Relaxed point defects in Ta2GaN (P63/mmc)

Each is one defect in a periodic cell, named by the atoms that it adds and removes. Nearby atoms may have rearranged, and its site needn't be the most stable one. Unless it was free, the lattice is the bulk crystal's, which may come from another functional.

Li in place of one Ta atom (Ga24LiN24Ta47), relaxed in r2SCAN:
96
Lattice="-8.8635 -5.1173 0 8.8635 -5.1173 0 0 0 14.4087" pbc="T T T"
N -1.477 -7.676 0.002
N 1.477 -7.676 0.002
N -5.903 -5.121 0.003
N -2.955 -5.118 0.004
N 0 -5.111 0.003
N 2.955 -5.118 0.004
N 5.903 -5.121 0.003
N -4.432 -2.558 0.004
N -1.476 -2.559 0.004
N 1.476 -2.559 0.004
N 4.432 -2.558 0.004
N 0 0 0.002
Ta -2.956 -6.822 1.393
Ta 0 -6.824 1.389
Ta 2.956 -6.822 1.393
Ta -7.387 -4.264 1.389
Ta -4.433 -4.263 1.394
Ta -1.478 -4.266 1.394
Ta 1.478 -4.266 1.394
Ta 4.433 -4.263 1.394
Ta 7.387 -4.264 1.389
Ta -2.952 -1.706 1.394
Ta 0 -1.708 1.393
Ta 2.952 -1.706 1.394
Ga -2.942 -8.528 3.611
Ga 0 -8.529 3.611
Ga 2.942 -8.528 3.611
Ga -7.393 -5.96 3.611
Ga -4.436 -5.968 3.607
Ga -1.472 -5.982 3.611
Ga 1.472 -5.982 3.611
Ga 4.436 -5.968 3.607
Ga 7.393 -5.96 3.611
Ga -2.955 -3.412 3.607
Ga 0 -3.416 3.607
Ga 2.955 -3.412 3.607
Ta -2.962 -6.819 5.828
Ta 2.962 -6.819 5.828
Ta -4.443 -4.258 5.816
Ta -1.477 -4.277 5.816
Ta 1.477 -4.277 5.816
Ta 4.443 -4.258 5.816
Ta -2.943 -1.699 5.816
Ta 0 -1.715 5.828
Ta 2.943 -1.699 5.816
Ta -1.456 -9.369 5.854
Ta 1.456 -9.369 5.854
Ta 0 -6.848 5.854
N -1.5 -7.663 7.218
N 1.5 -7.663 7.218
N -5.909 -5.117 7.21
N -2.965 -5.104 7.2
N 0 -5.117 7.21
N 2.965 -5.104 7.2
N 5.909 -5.117 7.21
N -4.415 -2.556 7.2
N -1.484 -2.575 7.2
N 1.484 -2.575 7.2
N 4.415 -2.556 7.2
N 0 -0.027 7.218
Li 0 -8.529 8.39
Ta -2.943 -8.515 8.594
Ta 2.943 -8.515 8.594
Ta -4.43 -5.971 8.604
Ta -1.483 -5.987 8.594
Ta 1.483 -5.987 8.594
Ta 4.43 -5.971 8.604
Ta -2.955 -3.412 8.599
Ta 0 -3.41 8.604
Ta 2.955 -3.412 8.599
Ta -1.46 -0.85 8.594
Ta 1.46 -0.85 8.594
Ga -1.412 -9.344 10.753
Ga 1.412 -9.344 10.753
Ga 0 -6.899 10.753
Ga -5.913 -6.813 10.808
Ga -2.909 -6.85 10.8
Ga 2.909 -6.85 10.8
Ga 5.913 -6.813 10.808
Ga -4.443 -4.266 10.808
Ga -1.47 -4.273 10.808
Ga 1.47 -4.273 10.808
Ga 4.443 -4.266 10.808
Ga 0 -1.653 10.8
Ta 0 -8.529 12.994
Ta -7.384 -5.969 13.023
Ta -4.427 -5.973 13.013
Ta -1.475 -5.968 13.023
Ta 1.475 -5.968 13.023
Ta 4.427 -5.973 13.013
Ta 7.384 -5.969 13.023
Ta -5.908 -3.414 13.023
Ta -2.955 -3.412 13.022
Ta 0 -3.406 13.013
Ta 2.955 -3.412 13.022
Ta 5.908 -3.414 13.023

Li in place of one Ga atom (Ga23LiN24Ta48), relaxed in r2SCAN:
96
Lattice="-8.8635 -5.1173 0 8.8635 -5.1173 0 0 0 14.4087" pbc="T T T"
N -2.953 -5.119 0.004
N 2.953 -5.119 0.004
N -4.434 -2.559 0.004
N -1.477 -2.556 0.004
N 1.477 -2.556 0.004
N 4.434 -2.559 0.004
Ta 0 -6.816 1.349
Ta -7.38 -4.268 1.349
Ta 7.38 -4.268 1.349
Ta -2.938 -6.833 1.393
Ta 2.938 -6.833 1.393
Ta -4.422 -4.269 1.397
Ta -1.478 -4.254 1.397
Ta 1.478 -4.254 1.397
Ta 4.422 -4.269 1.397
Ta -2.963 -1.712 1.397
Ta 0 -1.686 1.393
Ta 2.963 -1.712 1.397
Ga -2.846 -8.556 3.602
Ga 2.846 -8.556 3.602
Li 0 -8.529 3.602
Ga -1.4 -6.051 3.602
Ga 1.4 -6.051 3.602
Ga -4.41 -5.983 3.602
Ga 4.41 -5.983 3.602
Ga -7.417 -5.863 3.602
Ga 7.417 -5.863 3.602
Ga -2.955 -3.412 3.602
Ga 0 -3.386 3.602
Ga 2.955 -3.412 3.602
Ta -2.938 -6.833 5.811
Ta 2.938 -6.833 5.811
Ta -4.422 -4.269 5.807
Ta -1.478 -4.254 5.807
Ta 1.478 -4.254 5.807
Ta 4.422 -4.269 5.807
Ta -2.963 -1.712 5.807
Ta 0 -1.686 5.811
Ta 2.963 -1.712 5.807
Ta 0 -6.816 5.855
Ta -7.38 -4.268 5.855
Ta 7.38 -4.268 5.855
N -1.484 -7.672 7.228
N 1.484 -7.672 7.228
N -5.901 -5.122 7.21
N -2.953 -5.119 7.2
N 0 -5.109 7.21
N 2.953 -5.119 7.2
N 5.901 -5.122 7.21
N -4.434 -2.559 7.2
N -1.477 -2.556 7.2
N 1.477 -2.556 7.2
N 4.434 -2.559 7.2
N 0 -0.008 7.228
Ta 0 -8.529 8.604
Ta -4.429 -5.972 8.594
Ta -1.477 -5.966 8.6
Ta 1.477 -5.966 8.6
Ta 4.429 -5.972 8.594
Ta -5.905 -3.414 8.6
Ta -2.955 -3.412 8.592
Ta 0 -3.408 8.594
Ta 2.955 -3.412 8.592
Ta 5.905 -3.414 8.6
Ta -1.481 -0.855 8.6
Ta 1.481 -0.855 8.6
Ga -2.952 -6.825 10.807
Ga 0 -6.821 10.807
Ga 2.952 -6.825 10.807
Ga -7.384 -4.266 10.807
Ga -4.425 -4.269 10.807
Ga -1.476 -4.256 10.807
Ga 1.476 -4.256 10.807
Ga 4.425 -4.269 10.807
Ga 7.384 -4.266 10.807
Ga -2.962 -1.709 10.807
Ga 0 -1.703 10.807
Ga 2.962 -1.709 10.807
Ta 0 -8.529 13.01
Ta -4.429 -5.972 13.019
Ta -1.477 -5.966 13.013
Ta 1.477 -5.966 13.013
Ta 4.429 -5.972 13.019
Ta -5.905 -3.414 13.013
Ta -2.955 -3.412 13.021
Ta 0 -3.408 13.019
Ta 2.955 -3.412 13.021
Ta 5.905 -3.414 13.013
Ta -1.481 -0.855 13.013
Ta 1.481 -0.855 13.013
N -1.484 -7.672 14.385
N 1.484 -7.672 14.385
N -5.901 -5.122 14.403
N 0 -5.109 14.403
N 5.901 -5.122 14.403
N 0 -0.008 14.385

Li in place of one N atom (Ga24LiN23Ta48), relaxed in r2SCAN:
96
Lattice="-8.8635 -5.1173 0 8.8635 -5.1173 0 0 0 14.4087" pbc="T T T"
N -1.501 -7.635 0
N 1.501 -7.635 0
N -5.862 -5.117 0
N -2.955 -5.117 0
N 0 -5.117 0
N 2.955 -5.117 0
N 5.862 -5.117 0
N -4.432 -2.559 0
N -1.501 -2.6 0
N 1.501 -2.6 0
N 4.432 -2.559 0
Li 0 0 0
Ta 0 -6.854 1.388
Ta -2.984 -6.804 1.39
Ta 2.984 -6.804 1.39
Ta -1.48 -4.3 1.39
Ta 1.48 -4.3 1.39
Ta -7.31 -4.22 1.399
Ta -4.4 -4.249 1.39
Ta 4.4 -4.249 1.39
Ta 7.31 -4.22 1.399
Ta 0 -1.794 1.399
Ta -2.928 -1.69 1.388
Ta 2.928 -1.69 1.388
Ga 0 -8.544 3.598
Ga -4.45 -5.962 3.603
Ga -1.476 -5.99 3.603
Ga 1.476 -5.99 3.603
Ga 4.45 -5.962 3.603
Ga -5.888 -3.4 3.606
Ga -2.938 -3.4 3.603
Ga 0 -3.435 3.606
Ga 2.938 -3.4 3.603
Ga 5.888 -3.4 3.606
Ga -1.464 -0.845 3.598
Ga 1.464 -0.845 3.598
Ta -2.96 -6.822 5.814
Ta 0 -6.83 5.819
Ta 2.96 -6.822 5.814
Ta -7.385 -4.263 5.813
Ta -4.428 -4.26 5.814
Ta -1.475 -4.27 5.814
Ta 1.475 -4.27 5.814
Ta 4.428 -4.26 5.814
Ta 7.385 -4.263 5.813
Ta -2.948 -1.702 5.819
Ta 0 -1.708 5.813
Ta 2.948 -1.702 5.819
N -1.479 -7.673 7.204
N 1.479 -7.673 7.204
N -5.905 -5.117 7.204
N -2.955 -5.117 7.204
N 0 -5.117 7.204
N 2.955 -5.117 7.204
N 5.905 -5.117 7.204
N -4.432 -2.559 7.204
N -1.479 -2.562 7.204
N 1.479 -2.562 7.204
N 4.432 -2.559 7.204
N 0 0 7.204
Ta 0 -8.527 8.595
Ta -4.428 -5.975 8.595
Ta -1.475 -5.965 8.595
Ta 1.475 -5.965 8.595
Ta 4.428 -5.975 8.595
Ta -5.915 -3.415 8.589
Ta -2.96 -3.413 8.595
Ta 0 -3.404 8.589
Ta 2.96 -3.413 8.595
Ta 5.915 -3.415 8.589
Ta -1.479 -0.854 8.595
Ta 1.479 -0.854 8.595
Ga -2.938 -6.834 10.806
Ga 0 -6.799 10.803
Ga 2.938 -6.834 10.806
Ga -7.399 -4.272 10.81
Ga -4.45 -4.273 10.806
Ga 4.45 -4.273 10.806
Ga 7.399 -4.272 10.81
Ga -1.476 -4.245 10.806
Ga 1.476 -4.245 10.806
Ga -2.975 -1.718 10.803
Ga 0 -1.691 10.81
Ga 2.975 -1.718 10.803
Ta 0 -8.441 13.01
Ta -4.4 -5.986 13.018
Ta 4.4 -5.986 13.018
Ta -1.48 -5.935 13.018
Ta 1.48 -5.935 13.018
Ta -5.936 -3.427 13.021
Ta -2.984 -3.431 13.018
Ta 0 -3.38 13.021
Ta 2.984 -3.431 13.018
Ta 5.936 -3.427 13.021
Ta -1.553 -0.897 13.01
Ta 1.553 -0.897 13.01
